Relaxed structures from a DFT study of interstitial O in HfO2 (P21/c); at a 3-fold site of O

They can include metastable forms, forms that only their symmetry keeps from distorting, and reference structures, such as a clean host or a free molecule. Many lattices were held, and may come from another functional. Learned potentials proposed many of the starting structures, and made any amorphous part.

A supercell with the defect (32 Hf and 65 O atoms), relaxed in r2SCAN:
97
Lattice="1.7293 0 -10.4475 9.3624 0 5.2101 -5.1136 -10.3633 0.0068" pbc="T T T"
O -1.316 -8.652 -9.644
Hf 0.416 -2.354 -9.337
Hf -2.494 -10.142 -8.911
O 4.349 -0.858 -8.653
O -0.817 -6.142 -8.554
O 1.025 -3.858 -7.952
O 1.051 -9.033 -7.947
O 1.549 -6.517 -7.728
O 1.55 -1.351 -7.726
O -1.758 -9.508 -7.011
O 3.356 -4.324 -7.024
Hf 5.087 -5.4 -6.751
Hf 5.085 -0.21 -6.757
Hf -0.026 -5.425 -6.723
Hf 2.185 -7.986 -6.316
Hf 2.189 -2.812 -6.306
Hf 7.283 -2.814 -6.341
O -1.195 -6.937 -6.002
O 3.917 -6.915 -6.047
O 3.915 -1.737 -6.044
O 0.617 -9.09 -5.336
O 5.724 -9.111 -5.334
O 0.625 -3.927 -5.331
O 5.766 -3.923 -5.326
O 6.198 -1.207 -5.158
O 1.114 -6.433 -5.11
O 6.21 -6.441 -5.106
O 1.114 -1.254 -5.109
O 8.331 -3.974 -4.765
O -2.185 -8.648 -4.397
O 2.904 -8.593 -4.406
O 2.942 -3.455 -4.412
Hf -0.455 -7.564 -4.127
Hf 4.644 -7.561 -4.14
Hf -0.457 -2.376 -4.145
Hf 4.673 -2.371 -4.148
O 7.697 -2.951 -3.898
Hf -3.36 -10.151 -3.68
Hf 1.769 -10.135 -3.709
Hf 1.761 -4.96 -3.701
Hf 6.83 -5.023 -3.631
O 8.693 -0.71 -3.475
O -1.634 -6.055 -3.424
O 3.485 -6.039 -3.422
O 3.482 -0.873 -3.423
O 0.193 -9.031 -2.718
O 5.315 -9.008 -2.712
O 5.267 -3.857 -2.704
O 0.196 -3.839 -2.735
O 0.676 -6.514 -2.496
O 5.782 -6.517 -2.501
O 0.672 -1.332 -2.49
O 5.81 -1.335 -2.53
O -2.605 -9.488 -1.796
O 2.486 -9.507 -1.784
O 2.489 -4.324 -1.794
O 7.571 -4.413 -1.732
Hf -0.89 -5.386 -1.54
Hf 4.208 -5.397 -1.515
Hf 4.233 -0.218 -1.538
Hf 9.339 -0.198 -1.538
Hf 1.317 -7.988 -1.079
Hf 6.44 -7.994 -1.075
Hf 1.331 -2.805 -1.089
Hf 6.445 -2.818 -1.109
O 8.183 -1.747 -0.865
O -2.09 -6.864 -0.785
O 3.041 -6.915 -0.806
O 3.054 -1.72 -0.812
O -0.25 -9.109 -0.109
O 4.864 -9.107 -0.102
O -0.2 -3.918 -0.124
O 4.864 -3.924 -0.108
O 0.237 -6.435 0.114
O 5.354 -6.445 0.102
O 0.233 -1.255 0.122
O 5.374 -1.255 0.087
O 2.059 -8.632 0.825
O 2.075 -3.446 0.819
O 7.183 -3.442 0.775
Hf -1.329 -7.553 1.094
Hf 3.79 -7.557 1.092
Hf 3.794 -2.369 1.076
Hf 0.89 -10.149 1.521
Hf 0.893 -4.96 1.519
Hf 6.012 -4.956 1.498
O 2.621 -6.037 1.796
O 7.728 -0.87 1.796
O 4.428 -9.031 2.511
O 4.432 -3.846 2.504
O 4.929 -6.512 2.721
O 4.935 -1.349 2.701
O 6.789 -4.259 3.303
O 1.621 -9.517 3.435
Hf 8.457 -0.227 3.7
Hf 5.569 -7.991 4.135
O 7.269 -1.743 4.445

A supercell with the defect (32 Hf and 65 O atoms), relaxed in HSE06:
97
Lattice="1.7293 0 -10.4475 9.3624 0 5.2101 -5.1136 -10.3633 0.0068" pbc="T T T"
O -1.302 -8.674 -9.667
Hf 0.421 -2.348 -9.334
Hf -2.486 -10.139 -8.91
O 4.339 -0.877 -8.63
O -0.833 -6.171 -8.533
O 1.064 -9.037 -7.954
O 1.04 -3.856 -7.962
O 1.536 -6.515 -7.719
O 1.539 -1.347 -7.717
O -1.742 -9.485 -7.031
O 3.367 -4.305 -7.043
Hf 5.083 -5.401 -6.752
Hf 5.083 -0.212 -6.753
Hf -0.03 -5.426 -6.727
Hf 2.189 -7.987 -6.316
Hf 2.194 -2.813 -6.306
Hf 7.295 -2.815 -6.329
O -1.216 -6.903 -5.976
O 3.903 -6.896 -6.027
O 3.9 -1.717 -6.022
O 0.626 -9.083 -5.344
O 5.736 -9.11 -5.342
O 0.637 -3.925 -5.341
O 5.772 -3.926 -5.335
O 1.101 -6.434 -5.103
O 6.197 -6.448 -5.1
O 1.101 -1.256 -5.1
O 6.18 -1.202 -5.145
O 8.34 -4.004 -4.753
O -2.171 -8.669 -4.419
O 2.917 -8.614 -4.426
O 2.954 -3.475 -4.432
Hf -0.461 -7.561 -4.125
Hf 4.639 -7.561 -4.141
Hf -0.461 -2.376 -4.146
Hf 4.667 -2.37 -4.147
O 7.702 -2.951 -3.984
Hf -3.355 -10.151 -3.681
Hf 1.769 -10.131 -3.706
Hf 1.765 -4.96 -3.702
Hf 6.828 -5.028 -3.635
O 8.679 -0.729 -3.455
O -1.651 -6.077 -3.399
O 3.472 -6.06 -3.402
O 3.469 -0.892 -3.402
O 0.202 -9.032 -2.725
O 5.327 -9.009 -2.72
O 5.277 -3.86 -2.711
O 0.208 -3.842 -2.745
O 0.663 -6.511 -2.487
O 5.773 -6.51 -2.494
O 0.663 -1.331 -2.481
O 5.798 -1.333 -2.519
O -2.594 -9.472 -1.816
O 2.497 -9.484 -1.801
O 7.598 -4.372 -1.78
O 2.502 -4.305 -1.814
Hf -0.897 -5.386 -1.539
Hf 4.203 -5.397 -1.514
Hf 4.228 -0.219 -1.535
Hf 9.333 -0.197 -1.537
Hf 1.318 -7.987 -1.077
Hf 6.444 -7.993 -1.075
Hf 1.337 -2.807 -1.09
Hf 6.448 -2.818 -1.109
O 3.026 -6.895 -0.785
O -2.101 -6.848 -0.766
O 3.043 -1.702 -0.789
O 8.169 -1.725 -0.844
O -0.238 -9.109 -0.116
O 4.876 -9.104 -0.111
O -0.185 -3.918 -0.132
O 4.876 -3.923 -0.115
O 0.224 -6.438 0.124
O 5.341 -6.446 0.109
O 0.225 -1.255 0.132
O 5.363 -1.259 0.1
O 7.2 -3.469 0.748
O 2.07 -8.651 0.807
O 2.089 -3.466 0.8
Hf -1.334 -7.554 1.095
Hf 3.785 -7.556 1.092
Hf 3.791 -2.37 1.082
Hf 0.896 -10.15 1.523
Hf 0.898 -4.959 1.518
Hf 6.015 -4.954 1.5
O 2.608 -6.056 1.815
O 7.717 -0.889 1.813
O 4.44 -9.035 2.502
O 4.443 -3.851 2.498
O 4.916 -6.513 2.729
O 4.927 -1.353 2.719
O 6.801 -4.238 3.281
O 1.633 -9.502 3.419
Hf 8.456 -0.228 3.699
Hf 5.574 -7.993 4.133
O 7.271 -1.738 4.457

A supercell with the defect (32 Hf and 65 O atoms), relaxed in PBEsol:
97
Lattice="1.7293 0 -10.4475 9.3624 0 5.2101 -5.1136 -10.3633 0.0068" pbc="T T T"
O -1.311 -8.657 -9.649
Hf 0.421 -2.35 -9.335
Hf -2.496 -10.136 -8.911
O 4.347 -0.859 -8.649
O -0.824 -6.153 -8.55
O 1.053 -9.033 -7.945
O 1.029 -3.855 -7.95
O 1.548 -6.518 -7.73
O 1.549 -1.35 -7.727
O -1.754 -9.504 -7.014
O 3.358 -4.324 -7.026
Hf 5.09 -5.405 -6.751
Hf 5.087 -0.215 -6.756
Hf -0.022 -5.429 -6.727
Hf 2.183 -7.991 -6.318
Hf 2.187 -2.817 -6.307
Hf 7.286 -2.818 -6.323
O -1.206 -6.922 -5.995
O 3.914 -6.916 -6.046
O 3.911 -1.736 -6.041
O 0.616 -9.087 -5.335
O 5.725 -9.113 -5.333
O 0.625 -3.928 -5.33
O 5.763 -3.931 -5.322
O 6.189 -1.2 -5.156
O 1.113 -6.432 -5.113
O 6.21 -6.445 -5.11
O 1.113 -1.254 -5.111
O 8.343 -3.992 -4.754
O -2.18 -8.65 -4.401
O 2.908 -8.596 -4.409
O 2.944 -3.456 -4.414
Hf -0.453 -7.557 -4.126
Hf 4.646 -7.556 -4.141
Hf -0.454 -2.371 -4.145
Hf 4.672 -2.366 -4.147
O 7.689 -2.933 -3.96
Hf -3.362 -10.147 -3.682
Hf 1.764 -10.128 -3.707
Hf 1.759 -4.955 -3.702
Hf 6.823 -5.02 -3.635
O 8.686 -0.716 -3.47
O -1.64 -6.059 -3.418
O 3.483 -6.04 -3.42
O 3.478 -0.875 -3.419
O 0.192 -9.029 -2.716
O 5.315 -9.006 -2.711
O 5.267 -3.855 -2.701
O 0.198 -3.839 -2.734
O 0.675 -6.514 -2.499
O 5.783 -6.514 -2.502
O 0.672 -1.333 -2.492
O 5.809 -1.335 -2.529
O -2.602 -9.489 -1.799
O 2.489 -9.504 -1.786
O 7.592 -4.385 -1.763
O 2.492 -4.324 -1.796
Hf -0.889 -5.391 -1.54
Hf 4.209 -5.402 -1.513
Hf 4.234 -0.224 -1.535
Hf 9.34 -0.203 -1.537
Hf 1.313 -7.993 -1.078
Hf 6.438 -7.997 -1.075
Hf 1.33 -2.81 -1.089
Hf 6.442 -2.821 -1.109
O 8.177 -1.74 -0.856
O -2.092 -6.864 -0.783
O 3.037 -6.915 -0.804
O 3.052 -1.72 -0.807
O -0.249 -9.112 -0.107
O 4.865 -9.107 -0.1
O -0.198 -3.92 -0.121
O 4.865 -3.925 -0.106
O 0.236 -6.435 0.112
O 5.352 -6.444 0.1
O 0.233 -1.255 0.122
O 5.373 -1.257 0.09
O 2.061 -8.634 0.823
O 7.191 -3.452 0.766
O 2.079 -3.448 0.818
Hf 3.792 -7.553 1.092
Hf -1.327 -7.55 1.094
Hf 3.797 -2.365 1.082
Hf 0.888 -10.146 1.523
Hf 0.892 -4.956 1.518
Hf 6.008 -4.95 1.501
O 2.618 -6.038 1.797
O 7.724 -0.874 1.799
O 4.429 -9.032 2.512
O 4.433 -3.848 2.509
O 4.927 -6.515 2.719
O 4.935 -1.353 2.708
O 6.794 -4.255 3.3
O 1.624 -9.518 3.434
Hf 8.461 -0.232 3.7
Hf 5.567 -7.997 4.134
O 7.274 -1.747 4.445

A supercell with the defect (32 Hf and 65 O atoms), relaxed in RPBE:
97
Lattice="1.7293 0 -10.4475 9.3624 0 5.2101 -5.1136 -10.3633 0.0068" pbc="T T T"
O -1.343 -8.608 -9.603
Hf 0.415 -2.357 -9.343
Hf -2.502 -10.143 -8.912
O 4.369 -0.818 -8.695
O -0.794 -6.089 -8.583
O 1.032 -9.025 -7.939
O 1.012 -3.857 -7.937
O 1.563 -6.521 -7.738
O 1.568 -1.358 -7.736
O -1.789 -9.559 -6.971
O 3.336 -4.361 -6.986
Hf 5.087 -0.211 -6.762
Hf -0.029 -5.421 -6.715
Hf 5.092 -5.4 -6.748
Hf 7.267 -2.812 -6.378
Hf 2.179 -7.984 -6.316
Hf 2.187 -2.812 -6.305
O -1.152 -7.005 -6.051
O 3.941 -6.953 -6.083
O 3.947 -1.779 -6.083
O 0.607 -9.11 -5.324
O 5.708 -9.113 -5.324
O 0.609 -3.928 -5.317
O 5.761 -3.92 -5.317
O 6.235 -1.224 -5.172
O 1.129 -6.427 -5.12
O 6.224 -6.431 -5.114
O 1.131 -1.249 -5.121
O 8.303 -3.909 -4.762
O -2.212 -8.604 -4.354
O 2.875 -8.552 -4.367
O 2.92 -3.416 -4.376
Hf 4.683 -2.373 -4.15
Hf -0.448 -7.57 -4.129
Hf 4.646 -7.561 -4.14
Hf -0.454 -2.371 -4.145
Hf -3.364 -10.15 -3.679
Hf 1.773 -10.147 -3.711
Hf 1.759 -4.957 -3.699
O 7.709 -2.972 -3.746
Hf 6.827 -5.02 -3.62
O -1.6 -6.01 -3.473
O 3.51 -5.998 -3.46
O 3.507 -0.832 -3.465
O 8.726 -0.672 -3.519
O 0.183 -9.029 -2.71
O 5.301 -9.005 -2.7
O 5.247 -3.852 -2.694
O 0.18 -3.831 -2.724
O 0.693 -6.52 -2.507
O 5.79 -6.531 -2.51
O 0.683 -1.333 -2.502
O 5.821 -1.338 -2.54
O -2.63 -9.524 -1.758
O 2.461 -4.364 -1.755
O 2.464 -9.554 -1.749
O 7.512 -4.493 -1.634
Hf -0.88 -5.388 -1.542
Hf 4.211 -5.398 -1.515
Hf 4.237 -0.216 -1.543
Hf 9.346 -0.202 -1.54
Hf 1.317 -7.991 -1.082
Hf 6.439 -7.997 -1.074
Hf 1.323 -2.804 -1.089
Hf 6.444 -2.82 -1.106
O 3.076 -1.758 -0.856
O 8.21 -1.79 -0.903
O 3.068 -6.957 -0.846
O -2.066 -6.898 -0.822
O -0.267 -9.108 -0.101
O 4.849 -9.115 -0.091
O -0.22 -3.921 -0.114
O 4.846 -3.929 -0.099
O 0.253 -6.429 0.102
O 5.37 -6.443 0.092
O 0.247 -1.252 0.108
O 5.388 -1.247 0.069
O 7.147 -3.384 0.828
O 2.036 -8.591 0.856
O 2.047 -3.407 0.854
Hf 3.794 -7.556 1.092
Hf -1.325 -7.548 1.093
Hf 3.793 -2.365 1.064
Hf 0.884 -10.142 1.516
Hf 0.888 -4.96 1.523
Hf 6.013 -4.958 1.491
O 2.646 -6 1.762
O 7.751 -0.825 1.757
O 4.413 -9.022 2.522
O 4.414 -3.841 2.503
O 4.948 -6.51 2.712
O 4.944 -1.343 2.673
O 6.766 -4.298 3.342
O 1.595 -9.544 3.463
Hf 8.455 -0.223 3.698
Hf 5.565 -7.988 4.137
O 7.276 -1.759 4.412
